Relaxed structures from a DFT study of the As vacancy at the Ga core of the 30° Shockley partial in GaAs (F-43m)

They can include metastable forms and reference structures, such as a clean host or a free molecule. Learned potentials proposed many of the starting structures, and made any amorphous part.

The defect in the dipole's cell (As287Ga288, charge +1), relaxed in r2SCAN:
575
Lattice="21.4436 -19.6645 0.9696 20.3312 19.6645 -0.8532 0 0 16.0337" pbc="T T T"
As 12.496 9.402 -0.351
Ga 28.725 10.234 -0.299
As 17.199 6.135 -0.177
Ga 26.462 6.945 -0.209
As 19.49 9.398 -0.163
As 26.43 9.394 -0.214
Ga 14.831 10.213 -0.231
Ga 21.807 10.21 -0.16
As 14.855 12.675 -0.209
Ga 24.116 13.479 -0.158
As 21.925 2.855 -0.06
Ga 17.266 3.684 -0.11
Ga 24.226 3.68 -0.092
As 24.157 6.13 -0.148
Ga 19.519 6.945 -0.147
As 21.805 12.664 -0.129
Ga 17.188 13.49 -0.137
As 17.246 15.945 -0.06
As 24.136 15.933 -0.085
Ga 19.578 16.778 -0.031
As 12.976 -0.455 0.145
As 19.753 -0.409 0.08
As 27.015 -0.328 0.145
Ga 15.223 0.415 0.061
Ga 22.059 0.404 0.067
As 17.577 -3.677 0.218
As 24.597 -3.652 0.237
Ga 19.882 -2.859 0.19
Ga 29.518 0.526 0.227
Ga 12.994 -2.915 0.287
Ga 26.914 -2.778 0.252
As 29.294 -6.941 0.416
As 31.659 -3.552 0.401
Ga 10.735 -6.3 0.462
Ga 31.619 -6.083 0.52
As 10.762 -3.891 0.472
As 8.395 -6.999 0.587
Ga 6.1 -2.901 0.712
Ga 34.02 -2.76 0.847
As 6.133 -0.427 0.853
Ga 3.892 0.44 0.958
As 41.199 -0.423 1.086
Ga 38.906 0.411 1.138
As 33.942 -0.314 1.184
As 4.214 2.882 1.197
Ga 6.577 3.681 1.265
As 6.633 6.139 1.372
Ga 34.477 3.726 1.467
As 34.512 6.177 1.512
As 32.164 2.967 1.631
Ga 8.98 6.917 1.564
Ga 11.329 10.235 1.628
As 11.43 2.807 1.686
As 13.691 6.128 1.729
Ga 29.908 7.019 1.651
As 29.893 9.453 1.684
As 9.581 -0.62 1.76
Ga 13.747 3.672 1.804
Ga 27.675 3.687 1.798
As 27.628 6.143 1.789
Ga 16.02 6.946 1.812
As 16.001 9.403 1.788
As 22.963 9.393 1.841
Ga 18.327 10.215 1.838
Ga 25.273 10.206 1.799
As 25.264 12.656 1.829
As 18.441 2.86 1.919
As 25.388 2.864 1.919
Ga 20.751 3.676 1.927
As 20.683 6.127 1.867
Ga 22.994 6.942 1.855
As 18.339 12.671 1.869
Ga 20.66 13.489 1.887
Ga 23.023 16.775 1.949
Ga 25.58 0.417 1.989
Ga 31.578 0.561 1.987
As 20.706 15.944 1.966
As 16.292 -0.412 2.12
As 23.271 -0.41 2.066
Ga 11.768 0.394 2.078
Ga 18.592 0.412 2.08
As 18.725 -16.79 2.186
Ga 21.037 -15.956 2.161
As 21.104 -13.499 2.242
As 21.064 -3.679 2.202
Ga 16.419 -2.864 2.221
Ga 23.376 -2.86 2.205
Ga 16.488 -12.675 2.295
Ga 23.425 -12.682 2.258
As 16.502 -10.221 2.325
As 23.455 -10.221 2.292
Ga 18.812 -9.404 2.286
Ga 25.782 -9.413 2.342
As 18.798 -6.95 2.274
As 25.779 -6.945 2.324
Ga 14.163 -6.152 2.348
Ga 21.111 -6.133 2.263
As 14.125 -3.699 2.307
As 28.071 -3.648 2.328
Ga 28.113 -6.153 2.405
Ga 9.558 -3.008 2.403
As 30.448 -10.269 2.496
Ga 11.881 -9.431 2.455
As 11.867 -6.99 2.488
Ga 30.471 -3.272 2.457
As 32.794 -6.948 2.554
Ga 7.236 -6.197 2.607
Ga 35.136 -6.151 2.75
As 7.252 -3.754 2.663
Ga 7.488 0.412 2.741
As 35.189 -3.69 2.815
Ga 37.541 -2.879 2.917
As 2.817 -0.425 2.966
Ga 0.53 0.419 3.02
As 37.681 -0.419 3.09
Ga 35.372 0.391 3.123
As 7.795 2.824 3.259
As 35.606 2.858 3.421
Ga 33.38 6.995 3.537
Ga 10.171 3.58 3.612
Ga 31.109 3.869 3.642
As 10.164 6.065 3.602
As 31.047 6.276 3.654
Ga 12.494 6.922 3.708
As 12.496 9.398 3.661
Ga 28.738 10.231 3.711
As 28.845 2.897 3.824
As 17.193 6.127 3.833
Ga 26.464 6.953 3.795
As 19.491 9.396 3.845
As 26.435 9.403 3.794
Ga 14.827 10.22 3.779
Ga 21.808 10.213 3.849
As 14.844 12.686 3.801
As 14.933 2.854 3.853
As 21.923 2.857 3.944
Ga 17.259 3.673 3.903
Ga 24.22 3.678 3.914
As 24.162 6.129 3.858
Ga 19.514 6.941 3.864
As 21.816 12.669 3.879
Ga 17.178 13.495 3.872
Ga 24.131 13.489 3.851
As 24.179 15.947 3.922
As 17.226 15.952 3.956
Ga 19.555 16.779 3.98
As 19.788 -0.414 4.074
As 26.622 -0.449 4.077
Ga 15.067 0.41 4.094
Ga 22.085 0.41 4.052
As 22.175 -16.785 4.159
Ga 17.573 -15.963 4.202
Ga 24.505 -15.957 4.177
As 17.589 -3.687 4.222
As 24.543 -3.692 4.239
Ga 19.891 -2.866 4.194
As 12.741 -0.434 4.2
As 17.631 -13.505 4.281
As 24.577 -13.502 4.266
Ga 19.943 -12.683 4.254
Ga 26.91 -12.697 4.335
As 19.965 -10.226 4.288
Ga 15.352 -9.409 4.341
Ga 22.282 -9.412 4.292
As 15.334 -6.961 4.336
As 22.27 -6.955 4.278
Ga 17.638 -6.139 4.279
Ga 24.59 -6.148 4.314
Ga 12.947 -2.883 4.3
Ga 26.864 -2.893 4.326
As 13.052 -10.236 4.424
As 26.944 -10.235 4.361
As 29.294 -6.963 4.44
Ga 28.768 0.536 4.415
Ga 29.28 -9.439 4.476
Ga 10.675 -6.137 4.481
As 10.641 -3.658 4.496
As 31.698 -3.669 4.533
As 8.386 -6.987 4.598
Ga 31.638 -6.166 4.556
Ga 32.039 0.586 4.58
Ga 6.168 -2.902 4.716
Ga 34.081 -2.834 4.829
As 6.408 -0.438 4.812
Ga 4.079 0.414 4.929
As 34.217 -0.395 5.137
As 41.102 -0.419 5.099
Ga 38.799 0.416 5.15
As 4.242 2.87 5.195
Ga 6.592 3.67 5.259
Ga 34.478 3.73 5.436
As 6.642 6.131 5.369
As 34.516 6.175 5.518
As 32.2 2.891 5.551
Ga 8.984 6.915 5.567
Ga 11.332 10.223 5.648
As 11.389 2.784 5.719
As 13.68 6.111 5.744
Ga 29.911 7.005 5.696
As 29.892 9.441 5.703
Ga 13.729 3.647 5.824
As 27.621 6.144 5.794
Ga 16.012 6.936 5.821
As 15.998 9.396 5.793
As 22.962 9.389 5.85
Ga 18.325 10.211 5.845
Ga 25.27 10.2 5.81
As 25.258 12.649 5.844
As 18.446 2.858 5.926
As 25.37 2.854 5.93
Ga 20.754 3.673 5.939
Ga 27.654 3.694 5.851
As 20.685 6.125 5.875
Ga 22.995 6.938 5.863
As 18.339 12.668 5.871
Ga 20.661 13.49 5.889
Ga 23.028 16.782 5.941
As 20.711 15.946 5.961
As 16.316 -0.419 6.068
As 23.196 -0.429 6.096
As 30.262 -0.383 6.081
Ga 18.609 0.41 6.053
Ga 25.476 0.405 6.098
As 18.698 -16.79 6.195
Ga 21.018 -15.96 6.171
As 21.046 -3.689 6.216
Ga 16.42 -2.871 6.214
Ga 23.356 -2.879 6.227
As 21.091 -13.504 6.251
Ga 16.49 -12.677 6.301
Ga 23.412 -12.685 6.268
As 16.498 -10.225 6.337
As 23.443 -10.229 6.301
Ga 18.808 -9.409 6.298
As 18.789 -6.955 6.288
As 25.766 -6.964 6.333
Ga 14.166 -6.16 6.341
Ga 21.1 -6.143 6.277
As 14.127 -3.707 6.284
As 28.056 -3.7 6.348
Ga 11.634 0.383 6.276
Ga 11.88 -9.442 6.429
Ga 25.769 -9.424 6.354
As 11.869 -7.001 6.429
Ga 28.094 -6.163 6.418
Ga 30.359 -2.836 6.396
As 30.45 -10.274 6.507
As 32.802 -6.967 6.593
Ga 7.23 -6.21 6.628
Ga 9.527 -3.006 6.622
As 7.227 -3.771 6.71
Ga 35.135 -6.144 6.772
As 35.173 -3.68 6.867
Ga 37.522 -2.87 6.94
As 2.846 -0.415 6.899
Ga 7.348 0.433 6.942
Ga 0.55 0.421 6.964
As 37.621 -0.406 7.145
Ga 35.307 0.463 7.238
As 9.519 -0.613 7.253
As 7.757 2.851 7.287
As 35.571 2.907 7.44
Ga 33.37 6.989 7.545
Ga 10.148 3.598 7.636
Ga 31.088 3.689 7.619
As 10.154 6.076 7.615
As 31.076 6.151 7.649
Ga 12.491 6.923 7.721
As 12.498 9.395 7.677
Ga 28.728 10.225 7.72
As 28.808 2.881 7.85
As 17.2 6.134 7.841
Ga 26.458 6.938 7.814
As 26.43 9.389 7.801
Ga 14.83 10.216 7.786
As 14.854 12.679 7.808
As 14.956 2.852 7.862
Ga 17.269 3.682 7.911
Ga 24.219 3.672 7.939
As 24.155 6.122 7.87
Ga 19.52 6.943 7.873
As 19.489 9.397 7.854
Ga 21.806 10.21 7.859
As 21.803 12.665 7.888
Ga 17.186 13.493 7.877
Ga 24.114 13.48 7.86
As 24.133 15.934 7.932
Ga 28.966 0.442 8.03
As 21.919 2.851 7.959
As 17.244 15.949 7.953
Ga 19.575 16.782 7.982
As 19.739 -0.416 8.098
As 26.684 -0.423 8.085
Ga 15.23 0.413 8.082
Ga 22.038 0.402 8.093
As 22.18 -16.786 8.155
Ga 17.559 -15.96 8.217
Ga 24.512 -15.96 8.174
As 17.569 -3.685 8.233
Ga 19.874 -2.868 8.208
As 12.98 -0.456 8.165
As 17.627 -13.503 8.293
As 24.58 -13.505 8.265
Ga 19.94 -12.685 8.264
Ga 26.915 -12.705 8.337
As 19.964 -10.229 8.297
Ga 22.279 -9.415 8.303
As 15.316 -6.96 8.347
As 22.269 -6.959 8.288
Ga 24.587 -6.15 8.321
Ga 17.623 -6.139 8.291
As 24.534 -3.695 8.252
Ga 12.996 -2.917 8.305
Ga 26.846 -2.871 8.307
As 13.028 -10.224 8.433
As 26.947 -10.241 8.367
Ga 15.338 -9.413 8.351
As 29.292 -6.955 8.446
Ga 29.28 -9.43 8.484
Ga 10.735 -6.303 8.48
Ga 31.617 -6.085 8.542
As 10.763 -3.894 8.49
As 31.64 -3.601 8.451
As 8.396 -7.006 8.604
Ga 6.098 -2.899 8.729
Ga 34.001 -2.8 8.868
As 6.129 -0.425 8.868
Ga 3.886 0.441 8.97
As 41.185 -0.418 9.084
Ga 38.888 0.417 9.125
As 34.141 -0.358 9.248
As 4.211 2.883 9.213
Ga 6.576 3.682 9.282
As 6.632 6.139 9.39
Ga 34.479 3.753 9.493
As 34.524 6.193 9.533
Ga 8.979 6.92 9.582
Ga 11.325 10.246 9.649
As 11.431 2.807 9.704
As 32.183 2.994 9.659
Ga 29.919 6.985 9.666
As 29.899 9.428 9.694
As 9.581 -0.62 9.779
Ga 13.748 3.672 9.824
As 13.692 6.128 9.751
As 27.627 6.139 9.806
Ga 16.02 6.947 9.829
As 16 9.405 9.805
Ga 25.273 10.203 9.816
As 25.264 12.655 9.844
As 18.446 2.857 9.941
As 25.389 2.855 9.945
Ga 27.68 3.688 9.88
As 20.686 6.123 9.887
Ga 22.998 6.936 9.878
As 22.964 9.389 9.858
Ga 18.326 10.217 9.855
As 18.336 12.674 9.885
Ga 20.657 13.492 9.902
As 30.048 -0.411 10.048
Ga 20.757 3.671 9.955
As 20.702 15.948 9.981
Ga 23.019 16.777 9.965
As 16.302 -0.413 10.144
As 23.231 -0.421 10.101
Ga 11.768 0.394 10.096
Ga 18.605 0.41 10.113
Ga 25.524 0.406 10.087
As 18.71 -16.787 10.196
Ga 21.027 -15.96 10.173
As 21.048 -3.685 10.223
Ga 16.422 -2.866 10.242
Ga 23.357 -2.872 10.236
As 21.098 -13.505 10.257
Ga 16.496 -12.667 10.314
Ga 23.419 -12.689 10.274
As 16.503 -10.217 10.343
As 23.445 -10.232 10.309
Ga 18.811 -9.404 10.304
As 18.792 -6.952 10.293
As 25.765 -6.964 10.339
Ga 21.103 -6.138 10.283
As 14.127 -3.702 10.325
As 28.053 -3.688 10.336
Ga 25.769 -9.422 10.358
Ga 14.163 -6.156 10.365
Ga 28.087 -6.145 10.417
Ga 9.558 -3.008 10.42
Ga 30.37 -2.829 10.377
Ga 32.181 0.667 10.391
As 30.448 -10.267 10.516
Ga 11.881 -9.439 10.471
As 11.868 -6.996 10.505
As 32.792 -6.94 10.575
Ga 7.235 -6.197 10.622
As 7.251 -3.754 10.678
Ga 35.134 -6.15 10.772
As 35.186 -3.693 10.847
Ga 7.485 0.413 10.757
Ga 37.542 -2.886 10.938
As 2.809 -0.422 10.978
Ga 0.518 0.422 11.03
As 37.783 -0.434 11.129
Ga 35.511 0.381 11.203
As 7.794 2.825 11.275
As 35.609 2.864 11.446
Ga 10.17 3.582 11.629
As 10.163 6.068 11.619
Ga 33.384 6.998 11.561
Ga 31.096 3.854 11.688
As 31.057 6.268 11.679
Ga 12.491 6.93 11.727
As 12.493 9.408 11.681
Ga 28.741 10.228 11.718
As 17.194 6.127 11.849
Ga 26.471 6.954 11.819
As 26.437 9.404 11.809
Ga 14.826 10.223 11.798
As 14.843 12.686 11.822
As 14.935 2.853 11.871
As 28.854 2.874 11.862
Ga 17.261 3.673 11.922
Ga 24.236 3.67 11.949
As 24.169 6.124 11.88
Ga 19.516 6.942 11.881
As 19.491 9.397 11.861
Ga 21.809 10.214 11.865
As 21.815 12.67 11.894
Ga 17.177 13.492 11.893
Ga 24.13 13.489 11.866
As 24.178 15.948 11.936
As 21.936 2.854 11.972
As 17.226 15.948 11.978
Ga 19.555 16.778 12
As 19.812 -0.41 12.114
As 26.66 -0.417 12.131
Ga 15.069 0.41 12.113
Ga 22.119 0.407 12.119
Ga 28.934 0.405 12.077
As 22.169 -16.783 12.173
Ga 17.57 -15.959 12.224
Ga 24.502 -15.955 12.192
As 17.594 -3.683 12.244
Ga 19.897 -2.862 12.222
As 12.742 -0.434 12.217
As 17.638 -13.501 12.3
As 24.577 -13.5 12.282
Ga 19.948 -12.681 12.271
As 19.967 -10.224 12.305
Ga 22.282 -9.409 12.309
As 22.27 -6.954 12.296
Ga 17.641 -6.135 12.3
Ga 24.588 -6.143 12.326
As 24.54 -3.689 12.261
Ga 12.948 -2.883 12.316
Ga 26.853 -2.862 12.3
Ga 26.91 -12.69 12.352
As 13.056 -10.233 12.443
As 26.948 -10.227 12.377
Ga 15.356 -9.405 12.36
As 15.337 -6.957 12.355
As 29.298 -6.939 12.444
As 31.66 -3.584 12.447
Ga 29.281 -9.414 12.49
Ga 10.676 -6.138 12.495
Ga 31.623 -6.066 12.536
As 10.642 -3.658 12.512
As 8.388 -6.989 12.608
Ga 6.167 -2.901 12.731
As 6.402 -0.437 12.827
Ga 34.044 -2.838 12.856
Ga 4.072 0.416 12.944
Ga 32.275 0.651 12.873
As 41.13 -0.422 13.132
As 34.402 -0.429 13.232
Ga 38.84 0.419 13.199
As 4.241 2.873 13.211
Ga 6.592 3.673 13.275
As 6.643 6.136 13.385
Ga 34.507 3.76 13.476
As 34.541 6.201 13.542
As 32.228 2.988 13.643
Ga 8.984 6.923 13.583
As 11.388 2.784 13.734
Ga 29.906 7.03 13.701
As 29.894 9.461 13.715
Ga 11.324 10.255 13.659
Ga 13.727 3.648 13.839
As 13.68 6.112 13.759
As 27.629 6.15 13.816
Ga 16.012 6.936 13.836
As 15.998 9.396 13.81
Ga 25.272 10.202 13.825
As 18.448 2.86 13.944
Ga 27.695 3.696 13.85
As 20.687 6.127 13.891
Ga 22.998 6.94 13.878
As 22.963 9.391 13.865
Ga 18.326 10.21 13.862
As 18.34 12.667 13.89
As 25.259 12.651 13.858
Ga 20.662 13.488 13.906
As 30.301 -0.303 14.037
As 25.409 2.859 13.962
Ga 20.758 3.676 13.957
As 20.712 15.944 13.979
Ga 23.029 16.781 13.959
As 16.319 -0.417 14.087
Ga 18.612 0.412 14.076
As 18.705 -16.784 14.216
Ga 21.023 -15.955 14.19
As 21.07 -3.672 14.24
Ga 16.422 -2.868 14.233
As 23.306 -0.401 14.157
Ga 25.64 0.415 14.186
As 21.097 -13.499 14.269
Ga 16.509 -12.658 14.32
Ga 23.417 -12.677 14.286
As 23.451 -10.219 14.317
Ga 18.82 -9.396 14.316
As 18.802 -6.942 14.308
As 25.781 -6.945 14.344
Ga 21.115 -6.127 14.296
As 14.129 -3.703 14.302
As 28.083 -3.656 14.33
Ga 23.384 -2.853 14.253
Ga 30.38 -2.739 14.335
Ga 11.631 0.383 14.291
As 16.512 -10.208 14.357
Ga 11.884 -9.433 14.445
Ga 25.776 -9.407 14.368
As 11.872 -6.993 14.445
Ga 14.169 -6.155 14.359
Ga 28.106 -6.119 14.415
As 30.45 -10.262 14.519
As 32.789 -6.925 14.58
Ga 7.231 -6.21 14.639
Ga 9.526 -3.006 14.637
As 7.227 -3.771 14.723
Ga 35.132 -6.14 14.795
As 35.167 -3.682 14.885
As 2.855 -0.416 14.923
Ga 37.521 -2.873 14.962
Ga 0.563 0.421 14.996
Ga 7.346 0.433 14.957
As 37.671 -0.414 15.202
As 9.516 -0.613 15.268
Ga 35.361 0.432 15.322
As 7.756 2.851 15.303
As 35.594 2.891 15.466
As 10.154 6.078 15.628
Ga 33.388 7.021 15.562
Ga 10.148 3.598 15.65
Ga 31.09 3.813 15.674
As 31.082 6.241 15.671
Ga 12.489 6.927 15.733
As 28.857 2.894 15.848
As 14.954 2.853 15.876
As 22.185 -16.783 16.175
Ga 17.572 -15.957 16.243
Ga 24.515 -15.957 16.192
As 17.637 -13.499 16.312
As 24.583 -13.5 16.282
Ga 19.949 -12.676 16.284
As 19.976 -10.218 16.315
Ga 22.293 -9.397 16.319
As 22.294 -6.937 16.305
Ga 17.631 -6.13 16.308
Ga 24.617 -6.114 16.331
Ga 26.918 -12.7 16.354
As 26.95 -10.232 16.382
Ga 15.348 -9.397 16.368
As 15.324 -6.948 16.365
As 13.04 -10.2 16.451
Ga 29.283 -9.424 16.498
